Relaxed structures: P-3m1 CaCd2As2(10-11) on Fm-3m PbS(100)

3 cells of CaCd2As2(10-11) on 6 of PbS(100), with [2-1-1-3] along [011]; the film is strained by +2.6% and −3.4% in the plane and +0.6% along its normal. The learned potential PET-MAD placed the film on the substrate, for up to three pairs of terminations. DFT then relaxed up to 6 Å on each side of the interface, with the rest of the substrate held and the rest of the film rigid, and the same atoms of each slab alone.

The interface (42 As, 21 Ca, 42 Cd, 48 Pb and 48 S atoms), relaxed in r2SCAN+rVV10:
201
Lattice="-8.4066 0 0 -4.2033 -12.6099 0 0 0 60.48" pbc="T T F"
Pb -10.504 -10.506 7.806
Pb -6.301 -10.506 7.806
Pb -10.504 -6.303 7.806
Pb -6.301 -6.303 7.806
Pb -6.3 -2.099 7.806
Pb -2.097 -2.099 7.806
S -12.604 -12.602 7.853
S -8.401 -12.602 7.853
S -8.4 -8.399 7.853
S -4.197 -8.399 7.853
S -8.4 -4.196 7.853
S -4.197 -4.196 7.853
S -10.503 -10.511 10.584
S -6.3 -10.511 10.584
Pb -8.404 -8.409 10.627
Pb -4.201 -8.409 10.627
S -10.503 -6.308 10.584
S -6.3 -6.308 10.584
Pb -8.404 -4.206 10.627
Pb -4.201 -4.206 10.627
S -6.3 -2.105 10.584
S -2.096 -2.105 10.584
Pb -8.404 -0.003 10.627
Pb -4.201 -0.003 10.627
Pb -10.508 -10.508 13.737
Pb -6.305 -10.508 13.737
S -8.407 -8.407 13.737
S -4.203 -8.407 13.737
Pb -6.305 -6.305 13.737
Pb -2.102 -6.305 13.737
S -8.407 -4.203 13.737
S -4.203 -4.203 13.737
Pb -6.305 -2.102 13.737
Pb -2.102 -2.102 13.737
S -4.203 0 13.737
S 0 0 13.737
S -10.508 -10.508 16.709
S -6.305 -10.508 16.709
Pb -8.407 -8.407 16.709
Pb -4.203 -8.407 16.709
S -6.305 -6.305 16.709
S -2.102 -6.305 16.709
Pb -8.407 -4.203 16.709
Pb -4.203 -4.203 16.709
S -6.305 -2.102 16.709
S -2.102 -2.102 16.709
Pb -4.203 0 16.709
Pb 0 0 16.709
Pb -10.508 -10.508 19.681
Pb -6.305 -10.508 19.681
S -8.407 -8.407 19.681
S -4.203 -8.407 19.681
Pb -6.305 -6.305 19.681
Pb -2.102 -6.305 19.681
S -8.407 -4.203 19.681
S -4.203 -4.203 19.681
Pb -6.305 -2.102 19.681
Pb -2.102 -2.102 19.681
S -4.203 0 19.681
S 0 0 19.681
S -10.508 -10.508 22.653
S -6.305 -10.508 22.653
Pb -8.407 -8.407 22.653
Pb -4.203 -8.407 22.653
S -6.305 -6.305 22.653
S -2.102 -6.305 22.653
Pb -8.407 -4.203 22.653
Pb -4.203 -4.203 22.653
S -6.305 -2.102 22.653
S -2.102 -2.102 22.653
Pb -4.203 0 22.653
Pb 0 0 22.653
Pb -6.332 -6.308 25.643
Pb -2.111 -6.278 25.61
S -8.404 -4.211 25.589
S -8.376 -0.02 25.626
Pb -10.495 -10.496 25.656
Pb -6.333 -10.529 25.703
S -8.412 -8.409 25.671
S -4.248 -8.404 25.748
S -4.217 -4.232 25.699
Pb -6.259 -2.12 25.682
Pb -2.081 -2.111 25.667
S -4.208 -0.041 25.808
S -10.461 -6.29 28.437
Pb -12.496 -12.458 28.481
S -6.268 -10.569 28.514
S -10.536 -10.449 28.47
Pb -8.33 -4.173 28.543
Pb -8.532 -8.415 28.587
Pb -4.395 -8.394 28.576
S -2.055 -2.105 28.552
Pb -4.237 -4.301 28.693
S -6.155 -2.187 28.707
Pb -4.088 -0.145 28.711
S -6.388 -6.331 28.752
Cd -2.013 -5.758 31.042
Cd -0.927 -1.575 31.025
Cd -11.647 -9.924 31.174
As -11.36 -12.486 31.538
As -9.651 -8.207 31.597
As -8.44 -4.007 31.573
Ca -6.975 -6.583 31.691
Ca -5.829 -2.411 31.711
Ca -8.391 -10.75 31.972
As -5.714 -9.223 32.005
As -4.412 -5.004 31.97
As -3.2 -0.807 32.137
Cd -5.301 -11.758 32.91
Cd -3.884 -7.487 32.936
Cd -2.573 -3.316 32.945
Cd -10.865 -12.43 34.186
Cd -9.377 -8.192 34.246
Cd -8.036 -4.019 34.238
As -8.809 -10.732 34.891
As -7.346 -6.515 34.866
As -6.001 -2.323 34.861
Ca -6.08 -9.161 35.182
Ca -4.723 -4.954 35.21
Ca -3.333 -0.76 35.216
As -4.841 -11.813 35.576
As -3.398 -7.598 35.555
As -2.029 -3.408 35.562
Cd -11.199 -10.122 36.235
Cd -9.798 -5.918 36.235
Cd -8.397 -1.715 36.235
Cd -8.43 -10.794 37.552
Cd -7.029 -6.59 37.552
Cd -5.628 -2.387 37.552
As -6.407 -9.106 38.242
As -5.006 -4.903 38.242
As -3.605 -0.7 38.242
Ca -5.108 -11.739 38.583
Ca -3.707 -7.536 38.583
Ca -2.306 -3.333 38.583
As -10.814 -10.171 38.926
As -9.413 -5.968 38.926
As -8.012 -1.764 38.926
Cd -8.797 -8.484 39.616
Cd -7.396 -4.281 39.616
Cd -5.995 -0.077 39.616
Cd -6.028 -9.156 40.933
Cd -4.627 -4.953 40.933
Cd -3.226 -0.749 40.933
As -5.407 -11.672 41.622
As -4.005 -7.469 41.622
As -2.604 -3.265 41.622
Ca -11.113 -10.102 41.963
Ca -9.711 -5.898 41.963
Ca -8.31 -1.695 41.963
As -8.412 -8.533 42.306
As -7.011 -4.33 42.306
As -5.61 -0.127 42.306
Cd -7.796 -11.05 42.996
Cd -6.395 -6.846 42.996
Cd -4.994 -2.643 42.996
Cd -5.027 -11.722 44.313
Cd -3.626 -7.518 44.313
Cd -2.225 -3.315 44.313
As -11.411 -10.034 45.003
As -10.01 -5.831 45.003
As -8.609 -1.628 45.003
Ca -8.711 -8.464 45.344
Ca -7.31 -4.261 45.344
Ca -5.909 -0.058 45.344
As -7.412 -11.099 45.687
As -6.011 -6.896 45.687
As -4.609 -2.692 45.687
Cd -5.394 -9.412 46.377
Cd -3.993 -5.209 46.377
Cd -2.592 -1.005 46.377
Cd -11.032 -10.084 47.694
Cd -9.631 -5.881 47.694
Cd -8.23 -1.677 47.694
As -10.431 -12.595 48.334
As -9.03 -8.392 48.334
As -7.629 -4.189 48.334
Ca -7.721 -11.052 48.731
Ca -6.32 -6.849 48.731
Ca -4.918 -2.645 48.731
As -5.013 -9.511 49.046
As -3.611 -5.308 49.046
As -2.21 -1.104 49.046
Cd -4.394 -12.015 49.815
Cd -2.993 -7.812 49.815
Cd -1.592 -3.608 49.815
Cd -8.54 -8.504 50.949
Cd -7.139 -4.301 50.949
Cd -5.738 -0.098 50.949
As -8.022 -10.97 51.842
As -6.621 -6.767 51.842
As -5.22 -2.564 51.842
Ca -5.368 -9.404 51.998
Ca -3.967 -5.2 51.998
Ca -2.566 -0.997 51.998
As -4.106 -12.03 52.505
As -2.705 -7.826 52.505
As -1.304 -3.623 52.505
Cd -10.453 -10.35 52.687
Cd -9.052 -6.147 52.687
Cd -7.651 -1.943 52.687

The strained slab of P-3m1 CaCd2As2(10-11) alone (42 As, 21 Ca and 42 Cd atoms), relaxed in r2SCAN+rVV10:
105
Lattice="-8.4066 0 0 -4.2033 -12.6099 0 0 0 34.56" pbc="T T F"
Cd -3.389 -9.855 6.562
Cd -1.988 -5.654 6.564
Cd -0.589 -1.454 6.562
As -11.129 -12.383 6.732
As -9.725 -8.18 6.728
As -8.323 -3.978 6.728
Ca -8.483 -10.802 7.254
Ca -7.084 -6.6 7.252
Ca -5.682 -2.394 7.252
As -5.825 -9.232 7.361
As -4.425 -5.028 7.359
As -3.023 -0.825 7.361
Cd -5.318 -11.696 8.275
Cd -3.927 -7.491 8.278
Cd -2.526 -3.288 8.279
Cd -10.856 -12.392 9.432
Cd -9.458 -8.187 9.429
Cd -8.057 -3.984 9.428
As -8.816 -10.7 10.194
As -7.415 -6.498 10.194
As -6.014 -2.295 10.194
Ca -6.12 -9.155 10.513
Ca -4.719 -4.951 10.514
Ca -3.316 -0.746 10.513
As -4.817 -11.811 10.893
As -3.416 -7.608 10.893
As -2.015 -3.405 10.893
Cd -11.206 -10.123 11.55
Cd -9.805 -5.919 11.55
Cd -8.404 -1.716 11.55
Cd -8.437 -10.795 12.867
Cd -7.036 -6.591 12.867
Cd -5.635 -2.388 12.867
As -6.415 -9.107 13.557
As -5.014 -4.904 13.557
As -3.613 -0.701 13.557
Ca -5.115 -11.74 13.898
Ca -3.714 -7.537 13.898
Ca -2.313 -3.334 13.898
As -10.822 -10.172 14.241
As -9.421 -5.969 14.241
As -8.02 -1.765 14.241
Cd -8.805 -8.485 14.931
Cd -7.403 -4.282 14.931
Cd -6.002 -0.078 14.931
Cd -6.035 -9.157 16.248
Cd -4.634 -4.954 16.248
Cd -3.233 -0.75 16.248
As -5.414 -11.673 16.938
As -4.013 -7.47 16.938
As -2.612 -3.266 16.938
Ca -11.12 -10.103 17.279
Ca -9.719 -5.899 17.279
Ca -8.318 -1.696 17.279
As -8.42 -8.534 17.622
As -7.019 -4.331 17.622
As -5.618 -0.128 17.622
Cd -7.804 -11.051 18.312
Cd -6.403 -6.847 18.312
Cd -5.002 -2.644 18.312
Cd -5.035 -11.723 19.628
Cd -3.634 -7.519 19.628
Cd -2.232 -3.316 19.628
As -11.419 -10.035 20.318
As -10.018 -5.832 20.318
As -8.617 -1.629 20.318
Ca -8.718 -8.465 20.659
Ca -7.317 -4.262 20.659
Ca -5.916 -0.059 20.659
As -7.419 -11.1 21.002
As -6.018 -6.897 21.002
As -4.617 -2.693 21.002
Cd -5.402 -9.413 21.692
Cd -4.001 -5.21 21.692
Cd -2.6 -1.006 21.692
Cd -11.039 -10.085 23.009
Cd -9.638 -5.882 23.009
Cd -8.237 -1.678 23.009
As -10.439 -12.596 23.65
As -9.038 -8.393 23.65
As -7.636 -4.19 23.65
Ca -7.728 -11.053 24.047
Ca -6.327 -6.85 24.047
Ca -4.926 -2.646 24.047
As -5.02 -9.512 24.362
As -3.619 -5.309 24.362
As -2.218 -1.105 24.362
Cd -4.402 -12.016 25.13
Cd -3.001 -7.813 25.13
Cd -1.6 -3.609 25.13
Cd -8.547 -8.505 26.264
Cd -7.146 -4.302 26.264
Cd -5.745 -0.099 26.264
As -8.029 -10.971 27.158
As -6.628 -6.768 27.158
As -5.227 -2.565 27.158
Ca -5.376 -9.405 27.313
Ca -3.975 -5.201 27.313
Ca -2.574 -0.998 27.313
As -4.114 -12.031 27.821
As -2.712 -7.827 27.821
As -1.311 -3.624 27.821
Cd -10.46 -10.351 28.002
Cd -9.059 -6.148 28.002
Cd -7.658 -1.944 28.002
